Relaxed structures from a DFT study of Pt(acac)2 adsorbed on hydroxylated α-Al2O3(0001), with 15.3 bridging OH per nm²

They can include metastable forms and reference structures, such as a clean host or a free molecule. Learned potentials proposed many of the starting structures, and made any amorphous part.

The free adsorbate (C10H14O4Pt), relaxed in r2SCAN+rVV10:
29
C10H14O4Pt
Pt 0 0 0
C 3.117 0.796 2.748
C 2.423 0.341 1.498
O 1.158 0.513 1.521
C 3.167 -0.212 0.452
C 2.678 -0.682 -0.771
C 3.626 -1.248 -1.786
O 1.458 -0.688 -1.148
H 4.192 0.641 2.701
H 2.908 1.854 2.911
H 2.709 0.255 3.604
H 4.234 -0.284 0.604
H 4.657 -1.229 -1.441
H 3.543 -0.68 -2.714
H 3.339 -2.276 -2.014
C -3.627 1.245 1.787
C -2.678 0.682 0.771
O -1.458 0.688 1.148
C -3.167 0.213 -0.452
C -2.422 -0.339 -1.499
C -3.116 -0.792 -2.749
O -1.158 -0.512 -1.521
H -3.544 0.674 2.714
H -3.339 2.272 2.019
H -4.657 1.227 1.442
H -4.234 0.285 -0.604
H -4.19 -0.63 -2.705
H -2.915 -1.853 -2.909
H -2.703 -0.257 -3.606

A slab (Al49C10H35O88Pt), relaxed in r2SCAN+rVV10 with the first 35 atoms held:
183
Lattice="12.5758 0 0 -6.2879 10.891 0 0 0 31" pbc="T T F"
Al 0.001 0 5
Al 8.085 1.556 5
Al 3.594 3.112 5
Al -0.897 4.668 5
Al 7.187 6.224 5
Al 2.696 7.78 5
Al -1.796 9.335 5
O 11.002 0.59 5.137
O 1.299 1.069 5.137
O 3.871 1.453 5.137
O 6.511 2.146 5.137
O 9.383 2.625 5.137
O -0.621 3.009 5.137
O 2.019 3.702 5.137
O 4.892 4.181 5.137
O 7.464 4.565 5.137
O -2.472 5.258 5.137
O 0.401 5.737 5.137
O 2.972 6.121 5.137
O 5.612 6.814 5.137
O -4.091 7.293 5.137
O -1.519 7.677 5.137
O 1.121 8.369 5.137
O 3.994 8.848 5.137
O 6.565 9.233 5.137
O -3.37 9.925 5.137
O -0.498 10.404 5.137
O 2.074 10.789 5.137
Al 5.391 1.038 6.002
Al 0.899 2.594 6.002
Al 8.984 4.149 6.002
Al 4.492 5.705 6.002
Al 0.001 7.261 6.002
Al -4.49 8.817 6.002
Al 3.594 10.373 6.002
Al 2.694 0.52 6.28
Al 10.781 2.075 6.282
Al 6.29 3.63 6.281
Al 1.796 5.188 6.282
Al -2.693 6.742 6.281
Al 5.39 8.298 6.281
Al 0.899 9.854 6.281
O 4.272 0.07 7.278
O 6.79 0.559 7.274
O 9.601 0.931 7.281
O -0.218 1.622 7.28
O 2.295 2.118 7.279
O 5.106 2.49 7.277
O 7.874 3.175 7.28
O 10.386 3.671 7.281
O 0.613 4.046 7.281
O 3.377 4.734 7.281
O 5.893 5.225 7.277
O 8.703 5.6 7.281
O -1.117 6.292 7.283
O 1.398 6.784 7.277
O 4.21 7.156 7.279
O 6.972 7.841 7.282
O -3.094 8.339 7.279
O -0.287 8.712 7.277
O 2.481 9.4 7.28
O 4.995 9.893 7.279
O -4.778 10.268 7.279
Al 7.191 6.216 8.149
Al -1.797 9.34 8.144
Al 0 0.003 8.151
Al 8.089 1.551 8.152
Al 3.592 3.114 8.151
Al -0.896 4.672 8.159
Al 2.694 7.778 8.153
Al 5.388 1.044 8.608
Al 0.898 2.603 8.611
Al 8.993 4.14 8.614
Al 4.488 5.705 8.609
Al -0.005 7.269 8.616
Al -4.491 8.811 8.606
Al 3.593 10.369 8.614
O -0.686 10.304 9.448
O 8.363 0.118 9.466
O 11.192 0.459 9.479
O 1.102 0.966 9.463
O 3.859 1.693 9.454
O 6.707 2.032 9.453
O 9.212 2.514 9.474
O -0.613 3.223 9.476
O 2.2 3.607 9.475
O 4.713 4.074 9.461
O 7.469 4.777 9.463
O -2.283 5.136 9.474
O 0.21 5.637 9.463
O 2.975 6.354 9.459
O 5.801 6.687 9.47
O 8.298 7.183 9.477
O -1.535 7.909 9.469
O 1.304 8.267 9.463
O 3.817 8.742 9.469
O 6.568 9.431 9.47
O -3.197 9.822 9.463
Al 2.689 0.554 10.37
Al 10.801 2.06 10.397
Al 6.297 3.609 10.381
Al 1.799 5.224 10.4
Al -2.69 6.737 10.386
Al 5.395 8.27 10.388
Al 0.893 9.855 10.402
Al 8.076 1.563 10.723
Al 3.591 3.159 10.722
Al -0.892 4.683 10.737
Al 7.163 6.196 10.72
Al 2.68 7.815 10.727
Al -1.817 9.381 10.702
Al 6.284 10.851 10.723
O 5.121 2.637 11.535
O 4.066 0.033 11.575
O 6.925 0.456 11.588
H 4.829 0.633 11.602
O 9.617 1.092 11.581
O -0.418 1.476 11.648
O 2.377 2.088 11.59
O 7.67 3.084 11.628
O -2.002 3.54 11.632
O 0.646 4.348 11.646
O 3.194 4.68 11.616
O 6.036 5.079 11.602
H 3.939 5.304 11.639
O 8.718 5.771 11.569
O -1.328 6.232 11.605
O 1.529 6.709 11.571
H -0.581 6.856 11.635
O 4.218 7.312 11.569
O -3 8.291 11.626
O -0.299 8.898 11.564
O 2.279 9.337 11.615
O 5.176 9.731 11.632
H 3.003 9.984 11.614
O -4.734 10.56 11.618
H 0.432 1.936 11.668
H 8.418 3.703 11.656
O 6.761 7.702 11.655
H 7.602 8.176 11.668
H 1.064 3.501 11.834
H -4.284 9.74 11.851
H 2.627 1.706 12.443
H 6.389 4.782 12.443
H 1.756 6.381 12.443
H 5.606 9.45 12.443
H 7.168 0.235 12.494
H 9.736 1.393 12.482
H 5.389 2.662 12.452
H -1.588 3.269 12.455
H 8.902 5.99 12.483
H 4.37 7.582 12.474
H -2.642 8.076 12.496
H -0.224 9.212 12.473
H -0.527 5.638 13.724
H 3.739 3.788 13.785
H 3.418 10.023 13.758
H 0.355 0.225 14.013
H 7.107 9.419 14.325
O 5.133 1.182 14.552
C 4.034 1.832 14.63
O -1.096 8.101 14.585
O -3.086 9.837 14.558
Pt -1.119 10.086 14.556
O 0.86 10.313 14.554
C -5.346 10.452 14.649
C -3.894 10.823 14.602
C 2.747 1.287 14.652
H 1.929 1.994 14.716
C 4.182 3.327 14.676
H 5.237 3.592 14.739
C -0.201 5.951 14.721
C -0.009 7.434 14.704
C 1.654 9.313 14.696
C 1.28 7.972 14.793
C 3.102 9.691 14.751
H 2.086 7.26 14.916
H 0.715 5.423 14.976
H 3.726 8.853 15.058
H -0.992 5.693 15.427
H 3.238 10.521 15.445
H 3.662 3.729 15.547
H -5.709 10.54 15.677

A slab (Al49C10H35O88Pt), relaxed in r2SCAN+rVV10 with the first 35 atoms held:
183
Lattice="12.5758 0 0 -6.2879 10.891 0 0 0 31" pbc="T T F"
Al 0.001 0 5
Al 8.085 1.556 5
Al 3.594 3.112 5
Al -0.897 4.668 5
Al 7.187 6.224 5
Al 2.696 7.78 5
Al -1.796 9.335 5
O 11.002 0.59 5.137
O 1.299 1.069 5.137
O 3.871 1.453 5.137
O 6.511 2.146 5.137
O 9.383 2.625 5.137
O -0.621 3.009 5.137
O 2.019 3.702 5.137
O 4.892 4.181 5.137
O 7.464 4.565 5.137
O -2.472 5.258 5.137
O 0.401 5.737 5.137
O 2.972 6.121 5.137
O 5.612 6.814 5.137
O -4.091 7.293 5.137
O -1.519 7.677 5.137
O 1.121 8.369 5.137
O 3.994 8.848 5.137
O 6.565 9.233 5.137
O -3.37 9.925 5.137
O -0.498 10.404 5.137
O 2.074 10.789 5.137
Al 5.391 1.038 6.002
Al 0.899 2.594 6.002
Al 8.984 4.149 6.002
Al 4.492 5.705 6.002
Al 0.001 7.261 6.002
Al -4.49 8.817 6.002
Al 3.594 10.373 6.002
Al 2.697 0.519 6.281
Al 10.78 2.074 6.28
Al 6.288 3.632 6.281
Al 1.798 5.186 6.28
Al -2.696 6.745 6.283
Al 5.392 8.297 6.281
Al 0.897 9.855 6.28
O 4.276 0.066 7.28
O 6.79 0.559 7.275
O 9.599 0.934 7.279
O -0.218 1.622 7.284
O 2.295 2.116 7.275
O 5.106 2.49 7.275
O 7.87 3.178 7.28
O 10.381 3.671 7.281
O 0.609 4.045 7.28
O 3.376 4.735 7.28
O 5.893 5.226 7.278
O 8.699 5.6 7.283
O -1.115 6.29 7.282
O 1.398 6.782 7.28
O 4.208 7.155 7.278
O 6.973 7.846 7.281
O -3.089 8.338 7.281
O -0.283 8.712 7.281
O 2.479 9.4 7.28
O 4.994 9.895 7.277
O -4.772 10.269 7.278
Al 8.082 1.556 8.147
Al 3.595 3.111 8.15
Al -0.902 4.671 8.145
Al 2.698 7.778 8.146
Al 7.186 6.225 8.16
Al -1.795 9.338 8.162
Al -6.281 10.886 8.15
Al 5.385 1.041 8.611
Al 0.896 2.591 8.608
Al 8.976 4.153 8.611
Al 4.494 5.704 8.614
Al 0 7.268 8.608
Al -4.484 8.816 8.617
Al 3.594 10.37 8.605
O 8.364 0.123 9.454
O 11.186 0.472 9.468
O 1.11 0.963 9.466
O 3.865 1.681 9.457
O 6.694 2.035 9.462
O 9.195 2.522 9.471
O -0.632 3.229 9.472
O 2.196 3.593 9.456
O 4.705 4.074 9.461
O 7.467 4.776 9.477
O -2.293 5.146 9.479
O 0.211 5.631 9.467
O 2.962 6.35 9.464
O 5.806 6.694 9.461
O 8.304 7.186 9.471
O -1.507 7.898 9.471
O 1.305 8.26 9.475
O 3.819 8.739 9.454
O 6.57 9.458 9.464
O -3.178 9.81 9.471
O -0.682 10.301 9.462
Al 2.704 0.516 10.385
Al 10.769 2.059 10.371
Al 6.284 3.625 10.408
Al 1.791 5.186 10.375
Al -2.685 6.771 10.402
Al 5.407 8.285 10.379
Al 0.904 9.87 10.388
Al 12.559 0.017 10.724
Al 8.053 1.553 10.717
Al 3.569 3.139 10.718
Al -0.919 4.668 10.707
Al 7.196 6.221 10.74
Al 2.697 7.806 10.71
Al -1.777 9.356 10.75
O 4.079 0.007 11.608
O 6.917 0.454 11.573
H 4.822 0.635 11.613
O 9.609 1.101 11.558
O -0.426 1.565 11.612
O 2.43 2.014 11.588
H 0.337 2.17 11.587
O 5.101 2.673 11.573
O 7.646 3.05 11.648
O 10.475 3.585 11.624
O 0.618 4.226 11.569
O 3.151 4.683 11.582
O 6.051 5.109 11.595
H 3.902 5.3 11.622
O 8.738 5.899 11.647
O -1.316 6.171 11.637
O 1.502 6.728 11.629
O 4.223 7.316 11.553
O 6.771 7.762 11.61
O -2.92 8.249 11.601
H 7.531 8.368 11.644
O -0.236 9.006 11.645
O 2.308 9.339 11.596
O 5.148 9.777 11.613
H 3.066 9.947 11.614
O -4.766 10.449 11.581
H 8.465 3.555 11.665
H -0.465 6.624 11.676
H 9.157 5.079 11.92
H 0.165 8.162 11.87
H 7.145 0.102 12.434
H 5.531 9.455 12.433
H 9.759 1.314 12.478
H 2.764 1.76 12.454
H 5.259 2.894 12.495
H -1.713 3.31 12.46
H 0.839 4.387 12.489
H 6.27 4.898 12.507
H 1.848 6.445 12.486
H 4.42 7.527 12.469
H -2.649 7.897 12.452
H -4.575 10.722 12.478
H 2.193 8.922 13.742
H 4.952 0.009 13.808
H 0.033 1.834 13.791
H 7.737 6.717 13.802
O 4.783 2.908 14.576
O 1.975 3.821 14.585
Pt 3.791 4.628 14.558
O 5.604 5.433 14.557
O 2.802 6.35 14.56
C 5.094 0.586 14.728
C 4.191 1.78 14.708
C 1.799 2.563 14.734
C 5.794 6.693 14.663
C 7.235 7.092 14.697
C 3.399 7.475 14.709
H 7.356 8.173 14.74
H 6.13 0.909 14.801
C 2.806 1.591 14.803
C 0.365 2.133 14.793
C 4.787 7.666 14.758
C 2.483 8.655 14.768
H 2.477 0.568 14.946
H 5.121 8.687 14.893
H -0.254 2.962 15.133
H 2.969 9.517 15.223
H 1.582 8.394 15.321
H 0.238 1.28 15.459
H 7.71 6.636 15.569
H -1.439 10.826 15.57

A slab (Al49C10H35O88Pt), relaxed in r2SCAN+rVV10 with the first 35 atoms held:
183
Lattice="12.5758 0 0 -6.2879 10.891 0 0 0 31" pbc="T T F"
Al 0.001 0 5
Al 8.085 1.556 5
Al 3.594 3.112 5
Al -0.897 4.668 5
Al 7.187 6.224 5
Al 2.696 7.78 5
Al -1.796 9.335 5
O 11.002 0.59 5.137
O 1.299 1.069 5.137
O 3.871 1.453 5.137
O 6.511 2.146 5.137
O 9.383 2.625 5.137
O -0.621 3.009 5.137
O 2.019 3.702 5.137
O 4.892 4.181 5.137
O 7.464 4.565 5.137
O -2.472 5.258 5.137
O 0.401 5.737 5.137
O 2.972 6.121 5.137
O 5.612 6.814 5.137
O -4.091 7.293 5.137
O -1.519 7.677 5.137
O 1.121 8.369 5.137
O 3.994 8.848 5.137
O 6.565 9.233 5.137
O -3.37 9.925 5.137
O -0.498 10.404 5.137
O 2.074 10.789 5.137
Al 5.391 1.038 6.002
Al 0.899 2.594 6.002
Al 8.984 4.149 6.002
Al 4.492 5.705 6.002
Al 0.001 7.261 6.002
Al -4.49 8.817 6.002
Al 3.594 10.373 6.002
Al 2.695 0.519 6.28
Al 10.78 2.075 6.28
Al 6.289 3.631 6.281
Al 1.797 5.188 6.282
Al -2.693 6.742 6.281
Al 5.39 8.298 6.281
Al 0.899 9.854 6.281
O 4.273 0.069 7.283
O 6.787 0.561 7.279
O 9.597 0.932 7.277
O -0.216 1.621 7.276
O 2.298 2.116 7.279
O 5.104 2.488 7.283
O 7.867 3.176 7.28
O 10.384 3.67 7.278
O 0.615 4.045 7.279
O 3.377 4.735 7.281
O 5.892 5.226 7.278
O 8.702 5.599 7.279
O -1.114 6.291 7.28
O 1.4 6.785 7.28
O 4.21 7.156 7.28
O 6.972 7.842 7.281
O -3.092 8.338 7.277
O -0.283 8.715 7.279
O 2.479 9.4 7.282
O 4.992 9.892 7.275
O -4.776 10.267 7.278
Al 8.086 1.554 8.149
Al 6.287 10.89 8.143
Al 3.592 3.115 8.15
Al -0.896 4.67 8.156
Al 7.191 6.219 8.15
Al 2.698 7.777 8.157
Al -1.796 9.335 8.151
Al 5.381 1.042 8.613
Al 0.899 2.596 8.607
Al 8.988 4.15 8.611
Al 4.492 5.708 8.612
Al 0 7.265 8.614
Al -4.494 8.812 8.612
Al 3.588 10.367 8.609
O 8.359 0.121 9.463
O 11.182 0.47 9.456
O 1.104 0.963 9.46
O 3.858 1.683 9.477
O 6.69 2.033 9.477
O 9.197 2.519 9.461
O -0.617 3.22 9.463
O 2.201 3.598 9.47
O 4.713 4.075 9.463
O 7.468 4.783 9.465
O -2.277 5.137 9.47
O 0.213 5.633 9.465
O 2.975 6.353 9.461
O 5.802 6.694 9.472
O 8.307 7.181 9.465
O -1.517 7.905 9.465
O 1.305 8.264 9.471
O 3.809 8.742 9.473
O 6.557 9.442 9.46
O -3.192 9.816 9.464
O -0.688 10.307 9.468
Al 2.675 0.519 10.388
Al 10.786 2.066 10.374
Al 6.293 3.629 10.39
Al 1.8 5.215 10.394
Al -2.675 6.733 10.386
Al 5.391 8.278 10.402
Al 0.896 9.856 10.386
Al 8.068 1.577 10.718
Al 3.578 3.147 10.714
Al -0.887 4.664 10.735
Al 7.182 6.238 10.719
Al 2.679 7.808 10.737
Al -1.828 9.368 10.72
Al 6.247 10.867 10.705
O 4.05 0.014 11.609
O 6.953 0.448 11.626
H 4.789 0.646 11.609
O 9.611 1.102 11.561
O -0.44 1.488 11.626
O 2.382 2.062 11.617
O 5.102 2.657 11.585
O 7.672 3.096 11.634
O -2.02 3.537 11.606
H 8.423 3.715 11.64
O 0.653 4.327 11.629
O 3.189 4.67 11.609
O 6.058 5.107 11.617
H 3.932 5.295 11.644
O 8.723 5.753 11.563
O -1.31 6.198 11.628
O 1.532 6.699 11.588
O 4.217 7.31 11.575
O 6.776 7.753 11.63
O -2.944 8.222 11.599
O -0.289 8.903 11.578
O 2.279 9.336 11.636
O 5.129 9.755 11.607
H 3.038 9.945 11.638
O -4.775 10.444 11.552
H 0.398 1.965 11.658
H -0.545 6.799 11.655
H 7.513 8.387 11.652
H 1.089 3.506 11.88
H 7.406 0.132 12.413
H 9.781 1.428 12.445
H 6.467 4.809 12.433
H 1.796 6.326 12.432
H -2.561 7.979 12.445
H 2.687 1.804 12.496
H 5.217 2.977 12.48
H -1.663 3.244 12.451
H 8.913 6.012 12.464
H 4.387 7.567 12.481
H -0.13 9.187 12.478
H 5.467 9.559 12.486
H -4.7 10.717 12.476
H 5.437 0.679 13.692
H -0.63 5.09 13.811
H 7.609 7.077 13.856
H 2.875 10.782 14.176
H 8.618 1.566 14.491
Pt 0.952 0.55 14.645
O 2.921 0.832 14.594
O 0.862 2.53 14.615
O 11.574 0.247 14.701
C 5.182 0.269 14.672
C 10.741 1.216 14.721
C 11.052 2.578 14.702
C -0.246 3.161 14.663
H 10.216 3.266 14.747
C -0.131 4.655 14.682
H 0.919 4.94 14.66
H -3.377 6.81 14.652
C 8.246 7.336 14.706
C -4.155 8.825 14.708
C -2.876 9.388 14.742
O -5.262 9.463 14.673
C -2.544 10.744 14.668
C 9.305 0.777 14.798
H -2.048 8.693 14.801
H -0.442 10.325 14.893
H 5.331 1.056 15.414
H -0.604 5.05 15.585
H 7.723 7.03 15.614
H 9.074 0.497 15.829

A slab (Al49C10H35O88Pt), relaxed in r2SCAN+rVV10 with the first 35 atoms held:
183
Lattice="12.5758 0 0 -6.2879 10.891 0 0 0 31" pbc="T T F"
Al 0.001 0 5
Al 8.085 1.556 5
Al 3.594 3.112 5
Al -0.897 4.668 5
Al 7.187 6.224 5
Al 2.696 7.78 5
Al -1.796 9.335 5
O 11.002 0.59 5.137
O 1.299 1.069 5.137
O 3.871 1.453 5.137
O 6.511 2.146 5.137
O 9.383 2.625 5.137
O -0.621 3.009 5.137
O 2.019 3.702 5.137
O 4.892 4.181 5.137
O 7.464 4.565 5.137
O -2.472 5.258 5.137
O 0.401 5.737 5.137
O 2.972 6.121 5.137
O 5.612 6.814 5.137
O -4.091 7.293 5.137
O -1.519 7.677 5.137
O 1.121 8.369 5.137
O 3.994 8.848 5.137
O 6.565 9.233 5.137
O -3.37 9.925 5.137
O -0.498 10.404 5.137
O 2.074 10.789 5.137
Al 5.391 1.038 6.002
Al 0.899 2.594 6.002
Al 8.984 4.149 6.002
Al 4.492 5.705 6.002
Al 0.001 7.261 6.002
Al -4.49 8.817 6.002
Al 3.594 10.373 6.002
Al 2.696 0.52 6.281
Al 10.78 2.075 6.281
Al 6.289 3.631 6.281
Al 1.797 5.187 6.282
Al -2.694 6.742 6.281
Al 5.39 8.299 6.281
Al 0.899 9.854 6.28
O 4.274 0.066 7.281
O 6.789 0.558 7.275
O 9.598 0.932 7.277
O -0.217 1.622 7.282
O 2.297 2.116 7.279
O 5.105 2.489 7.278
O 7.869 3.178 7.278
O 10.382 3.671 7.276
O 0.614 4.045 7.281
O 3.377 4.734 7.283
O 5.889 5.228 7.279
O 8.7 5.601 7.278
O -1.113 6.289 7.281
O 1.4 6.782 7.279
O 4.208 7.157 7.28
O 6.97 7.845 7.281
O -3.092 8.339 7.279
O -0.283 8.711 7.279
O 2.479 9.4 7.28
O 4.993 9.895 7.279
O -4.774 10.268 7.279
Al 8.085 1.556 8.149
Al 2.697 7.778 8.15
Al -1.794 9.335 8.149
Al 0.002 0.001 8.15
Al 3.594 3.11 8.154
Al -0.899 4.665 8.152
Al 7.189 6.221 8.151
Al 5.388 1.04 8.609
Al 0.894 2.598 8.614
Al 8.98 4.147 8.613
Al 4.491 5.704 8.613
Al -0.002 7.259 8.611
Al -4.493 8.817 8.61
Al 3.592 10.377 8.61
O 8.359 0.118 9.459
O 11.185 0.476 9.473
O 1.114 0.967 9.465
O 3.87 1.676 9.466
O 6.694 2.034 9.458
O 9.2 2.515 9.459
O -0.625 3.233 9.467
O 2.206 3.59 9.47
O 4.705 4.075 9.469
O 7.458 4.79 9.459
O -2.286 5.147 9.463
O 0.216 5.632 9.47
O 2.974 6.347 9.468
O 5.794 6.703 9.471
O 8.297 7.188 9.464
O -1.521 7.899 9.466
O 1.304 8.255 9.469
O 3.809 8.748 9.468
O 6.567 9.458 9.465
O -3.189 9.812 9.471
O -0.687 10.296 9.462
Al 2.695 0.521 10.383
Al 10.777 2.074 10.407
Al 6.289 3.628 10.393
Al 1.801 5.186 10.387
Al -2.698 6.738 10.382
Al 5.392 8.299 10.379
Al 0.897 9.855 10.382
Al 12.555 0.028 10.719
Al 8.066 1.572 10.715
Al 3.579 3.135 10.731
Al -0.918 4.682 10.724
Al 7.166 6.232 10.723
Al 2.674 7.803 10.721
Al -1.818 9.351 10.719
O 6.924 0.447 11.585
H 4.838 0.611 11.592
O 9.6 1.1 11.575
O -0.423 1.541 11.627
O 2.452 2.001 11.617
O 5.117 2.658 11.576
O 7.664 3.1 11.592
O -2.058 3.566 11.597
H 8.415 3.717 11.63
O 0.627 4.21 11.563
O 3.172 4.658 11.632
O 6.037 5.115 11.611
O 8.712 5.771 11.56
O -1.312 6.218 11.62
O 1.555 6.67 11.621
H -0.562 6.837 11.617
O 4.215 7.338 11.582
O 6.779 7.771 11.618
O -2.946 8.227 11.611
H 7.544 8.373 11.626
O -0.278 8.878 11.575
O 2.268 9.326 11.623
O 5.166 9.774 11.631
H 3.001 9.965 11.633
O -4.766 10.445 11.579
O -2.205 10.885 11.617
H 0.315 2.172 11.656
H 3.936 5.26 11.661
H 2.861 1.729 12.442
H 1.978 6.357 12.425
H -2.568 7.916 12.437
H 5.648 9.46 12.401
H 7.258 0.192 12.45
H 9.741 1.352 12.492
H 5.323 2.859 12.492
H -1.807 3.33 12.494
H 0.818 4.403 12.48
H 6.357 4.844 12.477
H 8.884 5.982 12.48
H 4.34 7.664 12.474
H -0.091 9.165 12.469
H -4.637 10.773 12.469
H 6.576 7.316 13.739
H 4.472 0.182 13.78
H -0.742 5.859 13.782
H 3.928 10.01 13.794
O 9.199 1.335 14.586
O 6.376 2.187 14.613
Pt 8.173 3.031 14.602
O 9.969 3.872 14.64
O 7.146 4.73 14.615
C 8.627 0.192 14.681
C 6.223 0.926 14.735
H 2.774 8.973 14.66
C 3.293 9.929 14.678
C 4.8 0.465 14.789
C -2.452 5.133 14.772
C -1.026 5.587 14.805
C 7.717 5.867 14.763
C -3.478 6.087 14.847
C 6.779 7.031 14.781
C 0.963 10.86 14.775
H 0.652 9.829 14.887
H -3.166 7.113 14.991
H 4.164 1.273 15.149
H -0.386 4.778 15.156
H 5.842 6.741 15.255
H 7.213 7.889 15.292
H -0.901 6.463 15.44
H -1.595 10.485 15.436
H 3.933 9.99 15.561
